Relaxed structures: I4/mmm WSi2(001) on Fm-3m CaO(100)

9 cells of WSi2(001) on 8 of CaO(100), with [010] along [001]; the film is strained by −0.3% and −0.3% in the plane and +0.3% along its normal. The learned potential PET-MAD placed the film on the substrate, for up to three pairs of terminations. DFT then relaxed up to 6 Å on each side of the interface, with the rest of the substrate held and the rest of the film rigid, and the same atoms of each slab alone.

The interface (64 Ca, 64 O, 54 Si and 27 W atoms), relaxed in r2SCAN+rVV10:
209
Lattice="6.7783 6.7783 0 -6.7783 6.7783 0 0 0 43.2" pbc="T T F"
O -0.001 3.386 6.717
Ca -1.694 5.081 6.686
Ca 1.696 5.081 6.686
O -3.39 6.775 6.717
O -0.001 6.775 6.717
O 3.389 6.775 6.717
Ca -5.083 8.47 6.686
Ca -1.694 8.47 6.686
Ca 1.696 8.47 6.686
Ca 5.085 8.47 6.686
O -3.39 10.165 6.717
O -0.001 10.165 6.717
O 3.389 10.165 6.717
Ca -1.694 11.859 6.686
Ca 1.696 11.859 6.686
O -0.001 13.554 6.717
O -1.695 1.694 9.062
O 1.694 1.694 9.062
Ca -3.388 3.388 9.052
Ca 0.001 3.388 9.052
O -5.085 5.084 9.062
O -1.695 5.084 9.062
O 1.694 5.084 9.062
O 5.083 5.084 9.062
Ca -6.778 6.777 9.052
Ca -3.389 6.777 9.052
Ca 0.001 6.777 9.052
Ca 3.39 6.777 9.052
O -1.695 8.473 9.062
O 1.694 8.473 9.062
Ca -3.388 10.166 9.052
Ca 0.001 10.166 9.052
O 0 0 11.444
Ca -1.695 1.695 11.444
Ca 1.695 1.695 11.444
O -3.389 3.389 11.444
O 0 3.389 11.444
O 3.389 3.389 11.444
Ca -5.084 5.084 11.444
Ca -1.695 5.084 11.444
Ca 1.695 5.084 11.444
Ca 5.084 5.084 11.444
O -3.389 6.778 11.444
O 0 6.778 11.444
O 3.389 6.778 11.444
Ca -1.695 8.473 11.444
Ca 1.695 8.473 11.444
O 0 10.168 11.444
Ca 0 0 13.84
O -1.695 1.695 13.84
O 1.695 1.695 13.84
Ca -3.389 3.389 13.84
Ca 0 3.389 13.84
Ca 3.389 3.389 13.84
O -5.084 5.084 13.84
O -1.695 5.084 13.84
O 1.695 5.084 13.84
O 5.084 5.084 13.84
Ca -3.389 6.778 13.84
Ca 0 6.778 13.84
Ca 3.389 6.778 13.84
O -1.695 8.473 13.84
O 1.695 8.473 13.84
Ca 0 10.168 13.84
O 0 0 16.237
Ca -1.695 1.695 16.237
Ca 1.695 1.695 16.237
O -3.389 3.389 16.237
O 0 3.389 16.237
O 3.389 3.389 16.237
Ca -5.084 5.084 16.237
Ca -1.695 5.084 16.237
Ca 1.695 5.084 16.237
Ca 5.084 5.084 16.237
O -3.389 6.778 16.237
O 0 6.778 16.237
O 3.389 6.778 16.237
Ca -1.695 8.473 16.237
Ca 1.695 8.473 16.237
O 0 10.168 16.237
Ca 0 0 18.633
O -1.695 1.695 18.633
O 1.695 1.695 18.633
Ca -3.389 3.389 18.633
Ca 0 3.389 18.633
Ca 3.389 3.389 18.633
O -5.084 5.084 18.633
O -1.695 5.084 18.633
O 1.695 5.084 18.633
O 5.084 5.084 18.633
Ca -3.389 6.778 18.633
Ca 0 6.778 18.633
Ca 3.389 6.778 18.633
O -1.695 8.473 18.633
O 1.695 8.473 18.633
Ca 0 10.168 18.633
Ca -5.058 8.475 20.927
Ca 5.056 8.475 20.927
O -3.352 3.362 21.04
O 3.35 3.361 21.039
Ca -1.695 5.104 21.028
Ca 1.694 5.104 21.028
O -3.429 6.809 21.039
O 0 6.762 20.998
O 3.427 6.809 21.04
Ca -1.67 8.473 21.035
Ca 1.669 8.473 21.037
O -0.001 10.186 21
Ca -1.697 11.845 21.026
Ca 1.696 11.844 21.026
O -0.001 0.092 21.106
O -0.001 3.3 21.107
O -1.697 5.045 23.265
O 1.696 5.043 23.265
O -5.085 5.13 23.265
O 5.083 5.128 23.264
O -1.709 8.476 23.279
O 1.705 8.476 23.28
Ca 0 3.578 23.493
Ca -3.285 6.725 23.494
Ca 3.282 6.723 23.499
Ca -3.285 10.228 23.493
Ca 3.282 10.23 23.497
Ca 0 13.37 23.487
Ca -0.001 6.825 23.565
Ca -0.001 10.123 23.552
O -4.818 8.487 24.388
O 4.801 8.488 24.389
Si -4.731 8.492 26.087
Si 4.71 8.492 26.087
Si -0.018 4.027 26.311
Si -2.259 6.234 26.331
Si 2.221 6.235 26.331
Si -0.015 8.5 26.302
Si -2.261 10.767 26.334
Si 2.225 10.765 26.334
Si -0.019 12.982 26.313
W -2.271 3.964 27.537
W 2.236 3.966 27.541
W -4.543 6.255 27.54
W 4.506 6.257 27.536
W -0.014 1.725 27.586
W -0.018 6.258 27.559
W -2.326 8.501 27.552
W 2.292 8.501 27.556
W -0.017 10.744 27.561
Si -0.018 3.972 28.817
Si -2.288 6.246 28.818
Si 2.252 6.246 28.819
Si -4.535 8.501 28.819
Si -0.016 8.501 28.811
Si 4.502 8.501 28.818
Si -2.287 10.754 28.82
Si 2.252 10.754 28.821
Si -0.018 13.031 28.817
Si -0.018 1.722 30.136
Si -2.273 3.98 30.124
Si 2.237 3.98 30.125
Si -4.541 6.242 30.125
Si -0.018 6.243 30.131
Si 4.505 6.243 30.125
Si -2.278 8.5 30.124
Si 2.243 8.5 30.124
Si -0.018 10.759 30.131
W -0.018 3.982 31.43
W -2.277 6.241 31.43
W 2.242 6.241 31.43
W -4.537 8.501 31.43
W -0.018 8.501 31.43
W 4.501 8.501 31.43
W -2.277 10.76 31.43
W 2.242 10.76 31.43
W -0.018 13.019 31.43
Si -0.017 1.72 32.722
Si -2.276 3.98 32.722
Si 2.243 3.98 32.722
Si -4.536 6.239 32.722
Si -0.017 6.239 32.722
Si 4.502 6.239 32.722
Si -2.276 8.499 32.722
Si 2.243 8.499 32.722
Si -0.017 10.758 32.722
Si -0.014 3.98 34.029
Si -2.273 6.239 34.029
Si 2.245 6.239 34.029
Si -4.533 8.499 34.029
Si -0.014 8.499 34.029
Si 4.505 8.499 34.029
Si -2.274 10.758 34.029
Si 2.245 10.758 34.029
Si -0.014 13.018 34.029
W -0.015 1.722 35.279
W -2.275 3.982 35.279
W 2.244 3.982 35.279
W -4.534 6.241 35.279
W -0.015 6.241 35.279
W 4.504 6.241 35.279
W -2.275 8.501 35.279
W 2.244 8.501 35.279
W -0.015 10.76 35.279
Si -0.012 3.981 36.563
Si -2.272 6.241 36.563
Si 2.247 6.241 36.563
Si -4.531 8.5 36.563
Si -0.012 8.5 36.563
Si 4.507 8.5 36.563
Si -2.272 10.759 36.563
Si 2.247 10.759 36.563
Si -0.012 13.019 36.563

The strained slab of I4/mmm WSi2(001) alone (54 Si and 27 W atoms), relaxed in r2SCAN+rVV10:
81
Lattice="6.7783 6.7783 0 -6.7783 6.7783 0 0 0 24" pbc="T T F"
Si -0.021 3.985 6.902
Si -2.281 6.244 6.902
Si 2.238 6.244 6.902
Si -4.54 8.504 6.902
Si -0.021 8.504 6.902
Si 4.497 8.504 6.902
Si -2.281 10.763 6.902
Si 2.238 10.763 6.902
Si -0.022 13.023 6.902
W -0.022 1.725 8.118
W -2.281 3.985 8.118
W 2.238 3.985 8.118
W -4.54 6.244 8.118
W -0.022 6.244 8.118
W 4.497 6.244 8.118
W -2.281 8.504 8.118
W 2.238 8.504 8.118
W -0.021 10.763 8.118
Si -0.022 3.985 9.404
Si -2.281 6.244 9.404
Si 2.238 6.244 9.404
Si -4.541 8.504 9.404
Si -0.022 8.504 9.404
Si 4.497 8.504 9.404
Si -2.281 10.763 9.404
Si 2.238 10.763 9.404
Si -0.022 13.023 9.404
Si -0.023 1.727 10.703
Si -2.282 3.986 10.703
Si 2.237 3.986 10.703
Si -4.542 6.246 10.703
Si -0.023 6.246 10.703
Si 4.496 6.246 10.703
Si -2.282 8.505 10.703
Si 2.237 8.505 10.703
Si -0.023 10.765 10.703
W -0.023 3.987 12
W -2.282 6.246 12
W 2.236 6.246 12
W -4.542 8.506 12
W -0.023 8.506 12
W 4.496 8.506 12
W -2.282 10.765 12
W 2.237 10.765 12
W -0.023 13.024 12
Si -0.022 1.726 13.292
Si -2.281 3.985 13.292
Si 2.237 3.985 13.292
Si -4.541 6.245 13.292
Si -0.022 6.245 13.292
Si 4.497 6.245 13.292
Si -2.281 8.504 13.292
Si 2.237 8.504 13.292
Si -0.022 10.763 13.292
Si -0.019 3.985 14.599
Si -2.279 6.244 14.599
Si 2.24 6.244 14.599
Si -4.538 8.504 14.599
Si -0.019 8.504 14.599
Si 4.5 8.504 14.599
Si -2.279 10.763 14.599
Si 2.24 10.763 14.599
Si -0.019 13.023 14.599
W -0.02 1.727 15.849
W -2.28 3.987 15.849
W 2.239 3.987 15.849
W -4.539 6.246 15.849
W -0.02 6.246 15.849
W 4.498 6.246 15.849
W -2.28 8.506 15.849
W 2.239 8.506 15.849
W -0.02 10.765 15.849
Si -0.017 3.986 17.133
Si -2.277 6.246 17.133
Si 2.242 6.246 17.133
Si -4.536 8.505 17.133
Si -0.017 8.505 17.133
Si 4.502 8.505 17.133
Si -2.277 10.765 17.133
Si 2.242 10.765 17.133
Si -0.017 13.024 17.133
